Relaxed surfaces of Pd7Se2 (P21/c)

Miller indices refer to the conventional cell with roughly a = 5.5 Å, b = 5.4 Å, c = 9.4 Å, beta = 93.6°. A slab's termination, or an adsorbate's site, needn't be the most stable one. Unless it was free, the lattice is the bulk crystal's, which may come from another functional.

A (012) slab with O2H added as an adsorbate (1 H, 2 O, 84 Pd and 24 Se atoms), relaxed in RPBE with the first 50 atoms held:
111
Lattice="11.3495 0 0 -0.5872 14.5849 0 0 0 24.8733" pbc="T T F"
Pd 0.023 0.085 6.068
Pd 5.698 0.085 6.068
Pd 4.915 2.769 6.27
Pd 10.59 2.769 6.27
Se 3.681 6.842 6.261
Se 9.356 6.842 6.261
Pd 2.703 4.569 6.547
Pd 8.378 4.569 6.547
Pd 1.397 7.716 6.792
Pd 7.072 7.716 6.792
Pd 2.49 1.417 7.031
Pd 8.165 1.417 7.031
Pd 4.503 8.989 7.118
Pd 10.178 8.989 7.118
Se 0.847 10.591 7.399
Se 6.522 10.591 7.399
Pd 5.441 5.434 7.489
Pd 11.115 5.434 7.489
Pd 3.394 11.647 7.606
Pd 9.068 11.647 7.606
Se 3.369 14.11 7.644
Se 9.043 14.11 7.644
Se 1.042 3.323 7.792
Se 6.717 3.323 7.792
Pd 0.955 13.094 7.869
Pd 6.629 13.094 7.869
Pd 0.088 1.147 8.621
Pd 5.762 1.147 8.621
Pd 2.99 6.414 8.672
Pd 8.664 6.414 8.672
Pd 3.78 3.208 8.784
Pd 9.455 3.208 8.784
Pd 2.327 9.309 8.919
Pd 8.001 9.309 8.919
Pd -0.062 7.749 9.246
Pd 5.612 7.749 9.246
Pd 5.088 10.492 9.509
Pd 10.762 10.492 9.509
Pd 4.563 13.235 9.772
Pd 10.238 13.235 9.772
Pd 2.804 0.586 9.879
Pd 8.479 0.586 9.879
Pd 1.989 11.852 10.248
Pd 7.664 11.852 10.248
Pd 1.342 3.326 10.324
Pd 7.017 3.326 10.324
Pd 4.856 5.172 10.454
Pd 10.531 5.172 10.454
Pd 3.452 7.652 11.093
Pd 9.127 7.652 11.093
Se 6.949 6.476 10.796
Se 9.533 3.072 11.241
Se 3.785 3.033 11.252
Se 0.981 6.708 11.347
Se 6.455 13.782 11.293
Pd 5.388 1.138 11.447
Pd 11.042 1.089 11.413
Se 9.049 10.13 11.352
Se 3.433 10.162 11.38
Se 0.768 13.776 11.352
Pd 6.539 8.953 11.498
Pd 1.003 9.184 11.519
Pd 5.295 11.731 12.141
Pd 10.805 11.739 12.108
Pd 2.661 5.008 12.33
Pd 8.194 5.002 12.377
Pd 2.28 1.66 12.587
Pd 7.992 1.847 12.621
Pd 3.123 13.668 12.683
Pd 5.393 6.586 12.814
Pd 8.726 13.718 12.829
Pd 0.139 3.612 12.864
Pd 5.62 3.72 12.897
Pd 10.62 6.366 13.224
Pd 10.312 9.208 13.342
Pd 4.549 9.344 13.41
Pd 7.591 10.563 13.408
Pd 1.908 11.065 13.43
Pd 5.937 14.126 13.612
Pd 2.351 7.439 13.655
Pd 7.815 7.649 13.702
Pd 0.349 13.801 13.754
Pd 10.496 1.389 14.209
Pd 4.639 1.566 14.296
Pd 9.381 4 14.745
Pd 9.783 11.784 14.78
Pd 4.119 5.11 14.886
Pd 1.268 5.179 14.873
Pd 6.935 5.321 14.936
Pd 4.367 11.808 14.88
Se 0.294 10.249 15.25
Se 3.1 13.995 15.15
Pd 1.909 1.296 15.33
Pd 7.613 1.681 15.325
Se 8.59 14.247 15.337
Se 9.201 6.506 15.383
Pd 5.191 7.68 15.434
Se 6.228 9.992 15.451
Pd 7.074 12.386 15.505
Se 0.262 3.107 15.598
Se 5.761 3.304 15.648
Pd 0.124 7.802 15.561
Pd 2.687 9.364 15.634
Pd 8.782 9.244 15.719
Pd 1.633 12.177 15.979
Se 2.773 6.88 16.067
Pd 5.241 14.329 16.249
Pd 10.684 13.912 16.436
O 0.742 13.055 17.752
O 1.597 14.026 18.49
H 1.752 13.503 19.301

A (012) slab (84 Pd and 24 Se atoms), relaxed in RPBE with the first 58 atoms held:
108
Lattice="11.3495 0 0 -0.5872 14.5849 0 0 0 24.8733" pbc="T T F"
Pd -0.422 14.178 6.004
Pd 5.253 14.178 6.004
Pd 1.547 12.212 6.385
Pd 7.221 12.212 6.385
Pd 2.958 9.381 6.734
Pd 8.633 9.381 6.734
Se 0.242 3.012 6.809
Se 5.917 3.012 6.809
Pd -0.216 7.773 6.769
Pd 5.459 7.773 6.769
Pd 2.106 1.386 6.905
Pd 7.78 1.386 6.905
Se 0.58 10.066 7.084
Se 6.255 10.066 7.084
Se 3.534 6.249 7.158
Se 9.209 6.249 7.158
Se 3.093 13.925 7.16
Se 8.768 13.925 7.16
Pd 1.184 5.154 7.46
Pd 6.859 5.154 7.46
Pd 4.434 11.807 7.453
Pd 10.109 11.807 7.453
Pd 3.56 3.757 7.629
Pd 9.235 3.757 7.629
Pd 4.878 1.227 8.225
Pd 10.553 1.227 8.225
Pd 0.634 13.834 8.543
Pd 6.308 13.834 8.543
Pd 2.113 7.582 8.65
Pd 7.788 7.582 8.65
Pd 4.637 9.229 9
Pd 10.312 9.229 9
Pd 2.092 11.019 8.963
Pd 7.767 11.019 8.963
Pd 5.088 6.4 9.246
Pd 10.762 6.4 9.246
Pd -0.062 3.657 9.509
Pd 5.612 3.657 9.509
Pd 2.283 1.721 9.616
Pd 7.958 1.721 9.616
Pd 2.511 5.041 9.985
Pd 8.186 5.041 9.985
Pd 3.158 13.566 10.061
Pd 8.833 13.566 10.061
Pd -0.356 11.721 10.191
Pd 5.319 11.721 10.191
Pd 1.048 9.24 10.83
Pd 6.723 9.24 10.83
Se 0.737 13.841 10.947
Se 6.412 13.841 10.947
Se 3.47 10.153 10.995
Se 9.145 10.153 10.995
Pd 5.381 1.154 11.055
Pd 11.056 1.154 11.055
Se 1.031 6.739 11.116
Se 6.705 6.739 11.116
Se 3.763 3.051 11.163
Se 9.438 3.051 11.163
Pd 9.154 7.692 11.252
Pd 3.587 7.762 11.496
Pd 4.894 5.216 11.945
Pd 10.52 5.216 11.933
Pd 1.966 11.868 12.044
Pd 7.588 11.862 12.053
Pd 7.007 3.247 12.161
Pd 1.307 3.266 12.192
Pd 2.808 0.53 12.478
Pd 8.434 0.612 12.47
Pd 4.558 13.129 12.61
Pd 10.129 13.254 12.631
Pd 5.129 10.288 12.879
Pd 10.799 10.468 12.852
Pd 2.298 5.765 13.037
Pd -0.007 7.693 13.087
Pd 5.977 7.548 13.198
Pd 9.564 3.115 13.563
Pd 3.823 3.215 13.585
Pd 2.159 9.54 13.647
Pd 7.98 9.543 13.627
Pd 0.192 1.069 13.722
Pd 8.711 6.57 13.745
Pd 5.648 1.086 13.755
Pd 1.059 13.016 14.472
Se 6.48 3.375 14.602
Pd 6.552 12.61 14.645
Se 8.629 13.982 14.641
Se 3.433 13.948 14.748
Se 0.999 3.157 14.761
Pd 11.081 5.326 14.838
Pd 3.776 11.526 14.933
Pd 9.464 11.678 14.972
Pd 5.295 5.552 15.06
Pd 4.328 8.536 15.128
Se 0.499 10.664 15.148
Pd 10.164 8.787 15.219
Se 6.174 10.187 15.228
Pd 2.562 1.268 15.285
Pd 8.035 1.492 15.269
Pd 1.732 7.346 15.265
Pd 8.332 4.485 15.706
Pd 2.685 4.66 15.682
Pd 7.118 7.736 15.752
Pd 10.459 2.586 16.14
Pd 10.523 14.389 16.068
Pd 4.81 2.718 16.183
Se 9.352 6.676 16.193
Pd 5.205 14.568 16.27
Se 3.674 6.715 16.617

A (012) slab (84 Pd and 24 Se atoms), relaxed in RPBE with the first 50 atoms held:
108
Lattice="11.3495 0 0 -0.5872 14.5849 0 0 0 24.8733" pbc="T T F"
Pd 0.023 0.085 6.068
Pd 5.698 0.085 6.068
Pd 4.915 2.769 6.27
Pd 10.59 2.769 6.27
Se 3.681 6.842 6.261
Se 9.356 6.842 6.261
Pd 2.703 4.569 6.547
Pd 8.378 4.569 6.547
Pd 1.397 7.716 6.792
Pd 7.072 7.716 6.792
Pd 2.49 1.417 7.031
Pd 8.165 1.417 7.031
Pd 4.503 8.989 7.118
Pd 10.178 8.989 7.118
Se 0.847 10.591 7.399
Se 6.522 10.591 7.399
Pd 5.441 5.434 7.489
Pd 11.115 5.434 7.489
Pd 3.394 11.647 7.606
Pd 9.068 11.647 7.606
Se 3.369 14.11 7.644
Se 9.043 14.11 7.644
Se 1.042 3.323 7.792
Se 6.717 3.323 7.792
Pd 0.955 13.094 7.869
Pd 6.629 13.094 7.869
Pd 0.088 1.147 8.621
Pd 5.762 1.147 8.621
Pd 2.99 6.414 8.672
Pd 8.664 6.414 8.672
Pd 3.78 3.208 8.784
Pd 9.455 3.208 8.784
Pd 2.327 9.309 8.919
Pd 8.001 9.309 8.919
Pd -0.062 7.749 9.246
Pd 5.612 7.749 9.246
Pd 5.088 10.492 9.509
Pd 10.762 10.492 9.509
Pd 4.563 13.235 9.772
Pd 10.238 13.235 9.772
Pd 2.804 0.586 9.879
Pd 8.479 0.586 9.879
Pd 1.989 11.852 10.248
Pd 7.664 11.852 10.248
Pd 1.342 3.326 10.324
Pd 7.017 3.326 10.324
Pd 4.856 5.172 10.454
Pd 10.531 5.172 10.454
Pd 3.452 7.652 11.093
Pd 9.127 7.652 11.093
Se 6.967 6.477 10.769
Se 9.533 3.069 11.243
Se 3.79 3.058 11.259
Se 0.991 6.683 11.313
Se 3.459 10.117 11.335
Se 0.779 13.768 11.286
Se 6.447 13.775 11.304
Pd 11.052 1.099 11.433
Se 9.055 10.138 11.355
Pd 5.382 1.126 11.455
Pd 6.551 8.974 11.524
Pd 0.922 9.164 11.495
Pd 10.874 11.719 12.111
Pd 5.239 11.729 12.17
Pd 8.189 5.023 12.373
Pd 2.67 5.053 12.364
Pd 2.308 1.686 12.585
Pd 7.983 1.83 12.61
Pd 8.746 13.645 12.731
Pd 5.435 6.572 12.799
Pd 3.147 13.71 12.791
Pd 0.153 3.618 12.898
Pd 5.624 3.687 12.918
Pd 2.094 11.077 13.142
Pd 10.602 6.39 13.216
Pd 10.253 9.265 13.326
Pd 4.493 9.299 13.441
Pd 7.614 10.684 13.387
Pd 2.082 7.6 13.576
Pd 0.328 13.892 13.642
Pd 6 14.051 13.656
Pd 7.798 7.725 13.793
Pd 10.43 1.389 14.234
Pd 4.673 1.463 14.309
Pd 9.364 3.989 14.732
Pd 9.911 11.84 14.806
Pd 4.099 5.132 14.878
Pd 1.251 5.313 14.888
Pd 6.941 5.314 14.928
Pd 4.302 11.77 14.955
Se 8.525 14.132 15.216
Pd 1.949 1.304 15.319
Pd 7.612 1.645 15.322
Se 9.232 6.471 15.347
Se 3.004 13.926 15.307
Pd 5.249 7.627 15.42
Se 6.21 9.951 15.371
Se 0.321 3.148 15.503
Pd -0.032 8.044 15.526
Pd 2.388 9.515 15.523
Se 5.746 3.285 15.576
Pd 1.368 12.087 15.604
Pd 7.061 12.272 15.663
Pd 8.777 9.421 15.774
Se 2.801 7.038 15.922
Pd 10.772 14.091 16.226
Pd 5.231 14.265 16.271
Se -0.216 10.339 16.386

A (012) slab with CO added as an adsorbate (1 C, 1 O, 84 Pd and 24 Se atoms), relaxed in RPBE with the first 58 atoms held:
110
Lattice="11.3495 0 0 -0.5872 14.5849 0 0 0 24.8733" pbc="T T F"
Pd -0.422 14.178 6.004
Pd 5.253 14.178 6.004
Pd 1.547 12.212 6.385
Pd 7.221 12.212 6.385
Pd 2.958 9.381 6.734
Pd 8.633 9.381 6.734
Se 0.242 3.012 6.809
Se 5.917 3.012 6.809
Pd -0.216 7.773 6.769
Pd 5.459 7.773 6.769
Pd 2.106 1.386 6.905
Pd 7.78 1.386 6.905
Se 0.58 10.066 7.084
Se 6.255 10.066 7.084
Se 3.534 6.249 7.158
Se 9.209 6.249 7.158
Se 3.093 13.925 7.16
Se 8.768 13.925 7.16
Pd 1.184 5.154 7.46
Pd 6.859 5.154 7.46
Pd 4.434 11.807 7.453
Pd 10.109 11.807 7.453
Pd 3.56 3.757 7.629
Pd 9.235 3.757 7.629
Pd 4.878 1.227 8.225
Pd 10.553 1.227 8.225
Pd 0.634 13.834 8.543
Pd 6.308 13.834 8.543
Pd 2.113 7.582 8.65
Pd 7.788 7.582 8.65
Pd 4.637 9.229 9
Pd 10.312 9.229 9
Pd 2.092 11.019 8.963
Pd 7.767 11.019 8.963
Pd 5.088 6.4 9.246
Pd 10.762 6.4 9.246
Pd -0.062 3.657 9.509
Pd 5.612 3.657 9.509
Pd 2.283 1.721 9.616
Pd 7.958 1.721 9.616
Pd 2.511 5.041 9.985
Pd 8.186 5.041 9.985
Pd 3.158 13.566 10.061
Pd 8.833 13.566 10.061
Pd -0.356 11.721 10.191
Pd 5.319 11.721 10.191
Pd 1.048 9.24 10.83
Pd 6.723 9.24 10.83
Se 0.737 13.841 10.947
Se 6.412 13.841 10.947
Se 3.47 10.153 10.995
Se 9.145 10.153 10.995
Pd 5.381 1.154 11.055
Pd 11.056 1.154 11.055
Se 1.031 6.739 11.116
Se 6.705 6.739 11.116
Se 3.763 3.051 11.163
Se 9.438 3.051 11.163
Pd 3.527 7.673 11.269
Pd 9.196 7.683 11.263
Pd 10.531 5.225 11.912
Pd 1.303 3.28 12.05
Pd 4.861 5.156 11.989
Pd 7.633 11.877 12.042
Pd 7.031 3.24 12.135
Pd 1.968 11.89 12.053
Pd 8.453 0.564 12.502
Pd 4.538 13.189 12.589
Pd 10.162 13.244 12.595
Pd 2.769 0.402 12.684
Pd 5.23 10.467 12.927
Pd 10.897 10.48 12.911
Pd 5.727 7.647 13.111
Pd 0.052 7.665 13.109
Pd 2.397 9.333 13.371
Pd 8.081 9.312 13.352
Pd 3.654 3.017 13.621
Pd 9.569 3.223 13.57
Pd 8.744 6.479 13.737
Pd 0.149 1.127 13.772
Pd 5.765 1.112 13.759
Pd 3.078 6.516 13.751
Se 1.095 3.351 14.53
Pd 0.848 12.892 14.478
Pd 6.634 13.007 14.481
Se 6.693 3.321 14.627
Pd 3.387 11.615 14.706
Pd 9.088 11.582 14.74
Se 9.007 14.052 14.746
Se 3.436 14.071 14.754
Pd -0.169 5.448 14.94
Pd 5.479 5.457 14.984
Se 6.638 10.46 15.025
Se 0.916 10.424 15.055
Pd 4.522 8.909 15.199
Pd 10.176 8.892 15.204
Pd 8.222 1.46 15.297
Pd 1.478 7.836 15.61
Pd 7.171 7.851 15.595
Pd 2.452 1.354 15.665
Pd 8.436 4.533 15.784
Pd 2.736 4.599 15.808
Pd 4.888 2.751 16.112
Pd 10.66 2.766 16.098
Se 3.714 6.836 16.218
Se 9.385 6.787 16.198
Pd 5.796 0.097 16.302
Pd 0.117 0.049 16.352
C 1.677 0.644 17.445
O 2.066 0.631 18.552

A (012) slab with CO added as an adsorbate (1 C, 1 O, 84 Pd and 24 Se atoms), relaxed in RPBE with the first 58 atoms held:
110
Lattice="11.3495 0 0 -0.5872 14.5849 0 0 0 24.8733" pbc="T T F"
Pd -0.422 14.178 6.004
Pd 5.253 14.178 6.004
Pd 1.547 12.212 6.385
Pd 7.221 12.212 6.385
Pd 2.958 9.381 6.734
Pd 8.633 9.381 6.734
Se 0.242 3.012 6.809
Se 5.917 3.012 6.809
Pd -0.216 7.773 6.769
Pd 5.459 7.773 6.769
Pd 2.106 1.386 6.905
Pd 7.78 1.386 6.905
Se 0.58 10.066 7.084
Se 6.255 10.066 7.084
Se 3.534 6.249 7.158
Se 9.209 6.249 7.158
Se 3.093 13.925 7.16
Se 8.768 13.925 7.16
Pd 1.184 5.154 7.46
Pd 6.859 5.154 7.46
Pd 4.434 11.807 7.453
Pd 10.109 11.807 7.453
Pd 3.56 3.757 7.629
Pd 9.235 3.757 7.629
Pd 4.878 1.227 8.225
Pd 10.553 1.227 8.225
Pd 0.634 13.834 8.543
Pd 6.308 13.834 8.543
Pd 2.113 7.582 8.65
Pd 7.788 7.582 8.65
Pd 4.637 9.229 9
Pd 10.312 9.229 9
Pd 2.092 11.019 8.963
Pd 7.767 11.019 8.963
Pd 5.088 6.4 9.246
Pd 10.762 6.4 9.246
Pd -0.062 3.657 9.509
Pd 5.612 3.657 9.509
Pd 2.283 1.721 9.616
Pd 7.958 1.721 9.616
Pd 2.511 5.041 9.985
Pd 8.186 5.041 9.985
Pd 3.158 13.566 10.061
Pd 8.833 13.566 10.061
Pd -0.356 11.721 10.191
Pd 5.319 11.721 10.191
Pd 1.048 9.24 10.83
Pd 6.723 9.24 10.83
Se 0.737 13.841 10.947
Se 6.412 13.841 10.947
Se 3.47 10.153 10.995
Se 9.145 10.153 10.995
Pd 5.381 1.154 11.055
Pd 11.056 1.154 11.055
Se 1.031 6.739 11.116
Se 6.705 6.739 11.116
Se 3.763 3.051 11.163
Se 9.438 3.051 11.163
Pd 3.532 7.685 11.269
Pd 9.193 7.681 11.264
Pd 4.881 5.196 11.926
Pd 10.544 5.201 11.923
Pd 7.629 11.879 12.041
Pd 7.014 3.24 12.138
Pd 1.944 11.876 12.052
Pd 1.324 3.236 12.167
Pd 2.769 0.53 12.543
Pd 8.451 0.553 12.511
Pd 4.493 13.192 12.592
Pd 10.183 13.211 12.574
Pd 5.212 10.469 12.924
Pd 10.888 10.468 12.917
Pd 0.02 7.654 13.104
Pd 5.735 7.656 13.112
Pd 2.377 9.304 13.373
Pd 8.075 9.341 13.366
Pd 3.839 3.199 13.585
Pd 9.534 3.192 13.581
Pd 3.077 6.464 13.721
Pd 8.692 6.464 13.72
Pd 0.077 1.072 13.808
Pd 5.73 1.085 13.762
Pd 0.861 12.955 14.516
Pd 6.61 13.004 14.462
Se 0.989 3.287 14.65
Se 6.654 3.285 14.624
Pd 3.36 11.579 14.719
Pd 9.1 11.614 14.744
Se 3.32 14.038 14.718
Se 9.021 14.078 14.716
Pd 11.127 5.427 14.941
Pd 5.489 5.461 14.981
Se 0.91 10.436 15.043
Se 6.602 10.471 15.028
Pd 4.503 8.888 15.196
Pd 10.165 8.886 15.209
Pd 2.511 1.418 15.327
Pd 8.147 1.41 15.316
Pd 1.457 7.786 15.577
Pd 7.157 7.87 15.599
Pd 8.38 4.532 15.776
Pd 2.717 4.556 15.78
Pd 4.892 2.736 16.153
Pd 10.539 2.702 16.155
Se 3.684 6.803 16.193
Se 9.346 6.783 16.177
Pd 5.674 0.021 16.278
Pd 10.733 14.567 16.47
C 0.943 0.185 18.093
O 1.498 0.276 19.102

A (012) slab (84 Pd and 24 Se atoms), relaxed in RPBE with the first 58 atoms held:
108
Lattice="11.3495 0 0 -0.5872 14.5849 0 0 0 24.8733" pbc="T T F"
Pd -0.422 14.178 6.004
Pd 5.253 14.178 6.004
Pd 1.547 12.212 6.385
Pd 7.221 12.212 6.385
Pd 2.958 9.381 6.734
Pd 8.633 9.381 6.734
Se 0.242 3.012 6.809
Se 5.917 3.012 6.809
Pd -0.216 7.773 6.769
Pd 5.459 7.773 6.769
Pd 2.106 1.386 6.905
Pd 7.78 1.386 6.905
Se 0.58 10.066 7.084
Se 6.255 10.066 7.084
Se 3.534 6.249 7.158
Se 9.209 6.249 7.158
Se 3.093 13.925 7.16
Se 8.768 13.925 7.16
Pd 1.184 5.154 7.46
Pd 6.859 5.154 7.46
Pd 4.434 11.807 7.453
Pd 10.109 11.807 7.453
Pd 3.56 3.757 7.629
Pd 9.235 3.757 7.629
Pd 4.878 1.227 8.225
Pd 10.553 1.227 8.225
Pd 0.634 13.834 8.543
Pd 6.308 13.834 8.543
Pd 2.113 7.582 8.65
Pd 7.788 7.582 8.65
Pd 4.637 9.229 9
Pd 10.312 9.229 9
Pd 2.092 11.019 8.963
Pd 7.767 11.019 8.963
Pd 5.088 6.4 9.246
Pd 10.762 6.4 9.246
Pd -0.062 3.657 9.509
Pd 5.612 3.657 9.509
Pd 2.283 1.721 9.616
Pd 7.958 1.721 9.616
Pd 2.511 5.041 9.985
Pd 8.186 5.041 9.985
Pd 3.158 13.566 10.061
Pd 8.833 13.566 10.061
Pd -0.356 11.721 10.191
Pd 5.319 11.721 10.191
Pd 1.048 9.24 10.83
Pd 6.723 9.24 10.83
Se 0.737 13.841 10.947
Se 6.412 13.841 10.947
Se 3.47 10.153 10.995
Se 9.145 10.153 10.995
Pd 5.381 1.154 11.055
Pd 11.056 1.154 11.055
Se 1.031 6.739 11.116
Se 6.705 6.739 11.116
Se 3.763 3.051 11.163
Se 9.438 3.051 11.163
Pd 3.522 7.684 11.27
Pd 9.197 7.681 11.269
Pd 4.879 5.198 11.928
Pd 10.558 5.194 11.928
Pd 1.949 11.879 12.05
Pd 7.625 11.874 12.047
Pd 1.341 3.229 12.151
Pd 7.01 3.235 12.155
Pd 2.782 0.53 12.529
Pd 8.457 0.534 12.532
Pd 4.5 13.197 12.588
Pd 10.173 13.199 12.591
Pd 5.212 10.465 12.922
Pd 10.887 10.473 12.921
Pd 0.036 7.655 13.106
Pd 5.716 7.652 13.106
Pd 2.382 9.328 13.376
Pd 8.057 9.322 13.374
Pd 3.852 3.192 13.584
Pd 9.523 3.19 13.586
Pd 8.718 6.45 13.72
Pd 3.042 6.463 13.721
Pd 0.073 1.072 13.767
Pd 5.744 1.076 13.767
Pd 0.922 12.991 14.496
Pd 6.587 12.981 14.494
Se 0.989 3.269 14.646
Se 6.657 3.283 14.648
Pd 3.402 11.591 14.74
Pd 9.067 11.589 14.741
Se 3.33 14.047 14.737
Se 8.983 14.046 14.736
Pd -0.201 5.432 14.945
Pd 5.464 5.442 14.953
Se 0.906 10.457 15.04
Se 6.581 10.452 15.042
Pd 4.496 8.874 15.197
Pd 10.168 8.884 15.199
Pd 2.487 1.393 15.32
Pd 8.152 1.403 15.327
Pd 1.459 7.822 15.588
Pd 7.142 7.819 15.588
Pd 2.712 4.541 15.778
Pd 8.392 4.531 15.789
Pd 10.554 2.697 16.147
Pd 4.874 2.718 16.151
Se 3.667 6.791 16.191
Se 9.355 6.786 16.173
Pd 5.684 0.021 16.298
Pd 10.754 14.575 16.292

A (012) slab with CO added as an adsorbate (1 C, 1 O, 84 Pd and 24 Se atoms), relaxed in RPBE with the first 58 atoms held:
110
Lattice="11.3495 0 0 -0.5872 14.5849 0 0 0 24.8733" pbc="T T F"
Pd -0.422 14.178 6.004
Pd 5.253 14.178 6.004
Pd 1.547 12.212 6.385
Pd 7.221 12.212 6.385
Pd 2.958 9.381 6.734
Pd 8.633 9.381 6.734
Se 0.242 3.012 6.809
Se 5.917 3.012 6.809
Pd -0.216 7.773 6.769
Pd 5.459 7.773 6.769
Pd 2.106 1.386 6.905
Pd 7.78 1.386 6.905
Se 0.58 10.066 7.084
Se 6.255 10.066 7.084
Se 3.534 6.249 7.158
Se 9.209 6.249 7.158
Se 3.093 13.925 7.16
Se 8.768 13.925 7.16
Pd 1.184 5.154 7.46
Pd 6.859 5.154 7.46
Pd 4.434 11.807 7.453
Pd 10.109 11.807 7.453
Pd 3.56 3.757 7.629
Pd 9.235 3.757 7.629
Pd 4.878 1.227 8.225
Pd 10.553 1.227 8.225
Pd 0.634 13.834 8.543
Pd 6.308 13.834 8.543
Pd 2.113 7.582 8.65
Pd 7.788 7.582 8.65
Pd 4.637 9.229 9
Pd 10.312 9.229 9
Pd 2.092 11.019 8.963
Pd 7.767 11.019 8.963
Pd 5.088 6.4 9.246
Pd 10.762 6.4 9.246
Pd -0.062 3.657 9.509
Pd 5.612 3.657 9.509
Pd 2.283 1.721 9.616
Pd 7.958 1.721 9.616
Pd 2.511 5.041 9.985
Pd 8.186 5.041 9.985
Pd 3.158 13.566 10.061
Pd 8.833 13.566 10.061
Pd -0.356 11.721 10.191
Pd 5.319 11.721 10.191
Pd 1.048 9.24 10.83
Pd 6.723 9.24 10.83
Se 0.737 13.841 10.947
Se 6.412 13.841 10.947
Se 3.47 10.153 10.995
Se 9.145 10.153 10.995
Pd 5.381 1.154 11.055
Pd 11.056 1.154 11.055
Se 1.031 6.739 11.116
Se 6.705 6.739 11.116
Se 3.763 3.051 11.163
Se 9.438 3.051 11.163
Pd 3.46 7.69 11.236
Pd 9.221 7.684 11.165
Pd 4.917 5.101 11.892
Pd 10.53 5.161 11.933
Pd 1.369 3.339 12.011
Pd 1.98 11.883 11.998
Pd 7.636 11.903 12.084
Pd 7.191 3.423 12.217
Pd 2.91 0.485 12.318
Pd 8.35 0.777 12.327
Pd 4.565 13.288 12.661
Pd 10.723 10.685 12.907
Pd 5.473 7.565 13.038
Pd -0.142 7.703 13.032
Pd 5.218 10.407 12.97
Pd 2.468 5.827 13.127
Pd 8.081 6.079 13.146
Pd 10.313 2.666 13.404
Pd 8.059 8.95 13.399
Pd 2.121 9.395 13.405
Pd 3.814 2.936 13.545
Pd 9.624 13.719 13.459
Pd 6.112 1.495 13.916
Pd 1.381 1.631 14.212
Pd 0.881 13.191 14.185
Pd 6.729 13.478 14.349
Pd 5.774 4.822 14.594
Pd 3.248 11.623 14.564
Pd -0.198 5.388 14.718
Pd 8.541 11.304 14.696
Pd 3.708 0.078 15.029
Se 0.816 10.823 14.961
Pd 8.643 4.169 15.056
Pd 4.197 8.722 15.145
Se 6.49 9.864 15.1
Se 3.749 6.211 15.248
Pd 10.361 9.031 15.221
Pd 8.801 1.261 15.281
Se 9.164 6.841 15.275
Pd 1.563 7.504 15.272
Pd 2.161 4.179 15.514
Pd 6.732 7.386 15.501
Se 4.773 13.004 15.765
Se 8.805 13.472 15.817
Se 6.838 2.825 15.891
Pd 0.071 0.131 16.044
Pd 11.025 2.909 16.083
Pd 4.389 2.639 16.184
Se 2.166 1.55 16.532
Pd 6.271 0.504 16.581
C 0.432 4.73 16.596
O 0.388 5.216 17.683

A (012) slab with CO added as an adsorbate (1 C, 1 O, 84 Pd and 24 Se atoms), relaxed in RPBE with the first 58 atoms held:
110
Lattice="11.3495 0 0 -0.5872 14.5849 0 0 0 24.8733" pbc="T T F"
Pd -0.422 14.178 6.004
Pd 5.253 14.178 6.004
Pd 1.547 12.212 6.385
Pd 7.221 12.212 6.385
Pd 2.958 9.381 6.734
Pd 8.633 9.381 6.734
Se 0.242 3.012 6.809
Se 5.917 3.012 6.809
Pd -0.216 7.773 6.769
Pd 5.459 7.773 6.769
Pd 2.106 1.386 6.905
Pd 7.78 1.386 6.905
Se 0.58 10.066 7.084
Se 6.255 10.066 7.084
Se 3.534 6.249 7.158
Se 9.209 6.249 7.158
Se 3.093 13.925 7.16
Se 8.768 13.925 7.16
Pd 1.184 5.154 7.46
Pd 6.859 5.154 7.46
Pd 4.434 11.807 7.453
Pd 10.109 11.807 7.453
Pd 3.56 3.757 7.629
Pd 9.235 3.757 7.629
Pd 4.878 1.227 8.225
Pd 10.553 1.227 8.225
Pd 0.634 13.834 8.543
Pd 6.308 13.834 8.543
Pd 2.113 7.582 8.65
Pd 7.788 7.582 8.65
Pd 4.637 9.229 9
Pd 10.312 9.229 9
Pd 2.092 11.019 8.963
Pd 7.767 11.019 8.963
Pd 5.088 6.4 9.246
Pd 10.762 6.4 9.246
Pd -0.062 3.657 9.509
Pd 5.612 3.657 9.509
Pd 2.283 1.721 9.616
Pd 7.958 1.721 9.616
Pd 2.511 5.041 9.985
Pd 8.186 5.041 9.985
Pd 3.158 13.566 10.061
Pd 8.833 13.566 10.061
Pd -0.356 11.721 10.191
Pd 5.319 11.721 10.191
Pd 1.048 9.24 10.83
Pd 6.723 9.24 10.83
Se 0.737 13.841 10.947
Se 6.412 13.841 10.947
Se 3.47 10.153 10.995
Se 9.145 10.153 10.995
Pd 5.381 1.154 11.055
Pd 11.056 1.154 11.055
Se 1.031 6.739 11.116
Se 6.705 6.739 11.116
Se 3.763 3.051 11.163
Se 9.438 3.051 11.163
Pd 9.353 7.717 11.312
Pd 3.528 7.71 11.434
Pd 7.02 3.298 12.006
Pd 10.744 5.078 11.979
Pd 4.874 5.158 11.973
Pd 7.59 11.848 12.12
Pd 2.017 11.956 12.1
Pd 1.461 2.917 12.345
Pd 8.502 0.635 12.378
Pd 10.098 13.145 12.55
Pd 4.604 13.224 12.544
Pd 2.74 0.264 12.672
Pd 10.814 10.384 12.841
Pd 2.236 5.515 12.856
Pd 8.195 5.779 12.917
Pd 5.068 10.467 12.857
Pd 0.275 7.671 13.209
Pd 5.673 7.573 13.326
Pd 4.46 2.595 13.411
Pd 8.027 9.205 13.444
Pd 9.384 3.143 13.63
Pd 2.276 9.698 13.629
Pd 11.26 1.061 13.799
Pd 6.886 1.796 14.339
Pd 6.843 13.475 14.369
Pd 6.216 4.651 14.488
Pd 2.982 7.367 14.61
Se 6.778 10.987 14.625
Pd 0.765 12.787 14.582
Pd 4.751 0.083 14.75
Se 1.288 4.022 14.672
Pd 10.616 5.587 14.763
Pd 3.439 11.902 14.931
Pd 9.295 11.288 14.966
Se 9.652 13.709 14.977
Pd 2.376 1.789 15.098
Se 0.376 10.197 15.149
Pd 3.577 4.64 15.175
Pd 7.583 7.013 15.327
Pd 10.01 8.413 15.267
Pd 4.735 9.387 15.397
Se 5.075 6.655 15.611
Pd 9.026 1.055 15.766
Pd 10.974 2.947 15.997
Pd 8.489 4.232 16.068
Se 2.266 14.084 16.145
Pd 4.911 2.464 16.168
Pd 0.462 0.253 16.477
C 3.847 10.77 16.555
Se 9.476 6.46 16.732
Se 7.224 2.298 16.84
O 3.65 10.887 17.708
